Relaxed structures from a DFT study of a Si dangling bond (backed by three Si, a centre of the Pb family) near the interface of SiO2 on Si0.75Ge0.25(110) strained to Si

They can include metastable forms and reference structures, such as a clean host or a free molecule. Learned potentials proposed many of the starting structures, and made any amorphous part.

A reaction's end (Ge24H7O73Si128, charge +1), relaxed in HSE06:
232
Lattice="10.8886 0 0 0 11.5491 0 -0.1192 0.8476 31.2664" pbc="T T T"
Si 1.489 4.098 0.545
Si 1.476 0.394 0.636
Si 7.926 2.172 0.631
Si 7.961 6.075 0.62
Si 2.883 6.014 0.675
Si 1.438 7.836 0.659
Si 2.923 2.241 0.787
Si 6.673 4.14 0.845
Si 6.705 8.034 0.838
Si 8.059 9.942 0.792
Si 6.618 0.222 0.86
Si 2.56 9.887 0.948
Si 10.878 0.313 2.529
Si 9.476 2.212 2.462
Si 0.007 4.126 2.457
Si 9.479 6.025 2.461
Ge -0.002 7.96 2.595
Si 9.523 9.936 2.611
Si 4.024 6.045 2.72
Si 5.369 0.281 2.804
Si 4.046 2.194 2.808
Ge 5.412 4.129 2.827
Ge 5.42 7.966 2.807
Si 4.057 9.906 2.755
Si 8.163 2.2 4.478
Si 1.274 4.167 4.491
Si 8.208 6.047 4.503
Si 1.234 0.282 4.553
Si 6.793 0.296 4.642
Si 2.665 6.046 4.609
Si 1.299 7.942 4.623
Ge 8.188 9.909 4.61
Ge 2.608 2.21 4.66
Si 6.862 4.136 4.675
Si 6.834 7.947 4.694
Ge 2.632 9.908 4.658
Si 10.851 0.246 6.521
Ge 9.468 2.174 6.49
Ge -0.02 4.155 6.503
Si 4.08 6.045 6.508
Si 9.499 6.093 6.472
Si 5.46 0.264 6.575
Ge 4.078 2.215 6.602
Si 5.473 4.151 6.565
Si 5.434 7.972 6.582
Si 10.863 7.984 6.561
Si 4.091 9.903 6.576
Si 9.514 9.893 6.588
Ge 8.124 6.067 8.428
Ge 1.348 0.271 8.479
Si 6.793 0.269 8.5
Si 2.702 2.226 8.54
Si 8.124 2.193 8.474
Si 1.337 4.11 8.487
Si 6.776 4.105 8.5
Ge 2.719 6.054 8.478
Si 1.34 8 8.482
Si 6.749 8.01 8.532
Si 2.739 9.876 8.506
Si 8.145 9.901 8.501
Si 9.49 2.19 10.395
Si -0.011 4.087 10.412
Si 4.08 6.09 10.433
Ge 9.548 6.066 10.402
Si 0.02 8.025 10.433
Si 9.515 9.903 10.414
Si -0.036 11.822 10.441
Si 4.013 2.205 10.47
Ge 5.417 4.127 10.464
Si 5.431 7.99 10.484
Si 4.038 9.863 10.472
Ge 5.405 11.817 10.451
Si 8.135 2.195 12.32
Si 2.678 2.189 12.394
Si 1.322 4.103 12.351
Si 6.786 4.095 12.414
Ge 2.677 6.069 12.354
Ge 8.136 6.056 12.386
Si 1.31 8.026 12.406
Si 6.746 7.996 12.437
Si 2.71 9.903 12.417
Ge 8.164 9.901 12.387
Si 1.347 11.806 12.357
Si 6.78 11.838 12.404
Ge 9.527 2.219 14.249
Si 4.059 2.172 14.297
Si 5.426 4.072 14.326
Si 0.014 4.156 14.295
Ge 4.105 6.069 14.331
Si 9.537 6.067 14.305
Ge 0.02 11.781 14.345
Si 5.42 11.828 14.321
Si -0.024 7.983 14.352
Si 5.429 8.039 14.395
Si 4.035 9.923 14.385
Si 9.489 9.865 14.374
Si 1.465 4.1 16.148
Ge 8.08 6.058 16.189
Si 6.759 11.828 16.249
Si 2.783 2.169 16.253
Ge 8.206 2.194 16.266
Si 6.747 4.091 16.254
Si 2.731 6.037 16.264
Si 8.08 9.911 16.257
Si 1.36 11.851 16.33
Ge 1.309 7.974 16.361
Si 6.694 8.023 16.388
Si 2.713 9.925 16.368
Si 9.523 5.94 18.045
Si 0.198 4.199 18.066
Si 4.121 2.181 18.2
Si 9.678 2.33 18.172
Si 5.452 4.105 18.221
Si 4.044 5.983 18.2
Si 10.66 7.979 18.244
Si 9.413 9.978 18.165
Si 5.453 11.796 18.204
Si -0.027 11.816 18.255
Si 5.284 7.947 18.363
Si 4.001 9.977 18.372
O 8.604 5.501 19.344
H 3.197 2.175 19.37
O 8.645 2.753 19.384
O 1.051 4.344 19.483
O 6.431 11.729 19.526
O 6.398 4.097 19.576
O 3.121 5.967 19.558
O 8.53 10.12 19.553
O 0.86 11.593 19.622
O 3.125 10.279 19.746
O 6.089 7.686 19.797
Si 7.973 4.126 19.924
Si 1.921 5.339 20.425
Si 0.289 7.928 20.521
Si 7.426 10.868 20.455
Si 1.776 10.655 20.573
O 1.032 6.559 20.994
O 1.081 9.262 20.992
H 9.861 7.955 21.183
Si 6.115 8.201 21.322
O 6.658 9.722 21.299
O 8.276 4.136 21.484
O 8.08 11.903 21.508
O 2.503 4.52 21.677
O 4.641 8.231 22.009
O 1.966 11.463 21.951
O 6.993 7.229 22.295
O 3.092 2.108 22.581
O 4.954 3.979 22.578
Si 3.36 3.691 22.735
Si 8.729 4.606 22.936
Si 7.705 0.838 23
O 6.614 2.017 23.015
O 9.188 6.165 23.015
Si 2.086 0.983 23.151
O 9.967 3.721 23.45
Si 8.106 7.279 23.485
O 0.711 1.689 23.635
Si 6.092 3.421 23.597
Si 4.463 8.35 23.61
O 8.43 8.869 23.666
O 9.039 1.275 23.771
O 7.373 4.385 23.813
O 7.029 11.168 23.783
O 3.224 9.293 23.986
Si 10.214 2.292 24.167
O 4.129 6.885 24.233
O 2.946 4.053 24.271
O 5.834 8.929 24.26
Si 7.243 9.719 24.409
O 2.69 11.791 24.464
H 0.444 9.209 24.581
O 0.811 10.041 24.875
O 5.358 3.283 25.046
O 7.833 6.855 25.048
Si 2.406 10.279 24.97
Si 3.912 3.807 25.552
O 10.125 2.538 25.778
Si 3.61 6.703 25.755
O 2.007 6.957 25.853
O 7.603 9.94 25.97
O 10.29 7.152 26.14
O 9.066 4.884 26.334
O 4.008 5.238 26.311
Si 8.812 6.477 26.279
O 3.291 2.693 26.532
O 2.899 10.053 26.506
H 6.644 12.265 26.478
O 4.354 7.837 26.624
Si 9.474 3.447 26.941
Si 0.811 7.051 26.927
Si 6.777 10.901 26.988
O 5.336 10.254 27.233
Si 4.079 9.281 27.289
O 8.149 2.811 27.641
O 8.135 7.027 27.639
O 1.399 1.314 27.806
Si 2.664 2.302 27.946
O 0.894 5.798 27.919
O 1.022 8.329 27.885
O 10.496 3.607 28.191
O 7.503 10.918 28.435
O 9.896 12.042 28.569
O 2.183 3.646 28.713
O 9.702 9.453 28.724
Si 0.803 4.481 28.815
O 3.737 1.506 28.872
O 7.321 4.954 28.932
O 3.848 8.918 28.868
Si 7.476 3.362 29.001
Si 7.425 6.549 28.993
Si 0.565 12.133 28.967
O 5.98 2.78 29.131
O 5.938 7.19 29.108
Si 0.373 9.2 29.052
Si 8.946 10.835 29.093
O 1.145 10.627 29.164
Si 4.797 2.079 29.943
Si 4.759 8 29.853
O 8.344 2.96 30.323
O 8.326 6.956 30.291
O 0.691 1.332 30.403
O 0.557 4.858 30.372
O 0.494 8.529 30.519
H 3.245 10.613 30.54
O 3.776 6.977 30.639
O 8.851 10.922 30.698
O 5.409 0.884 30.858
O 4.004 3.095 30.919
O 5.447 9.021 30.906
H 5.574 5.04 31.002
H 3.847 10.92 30.953
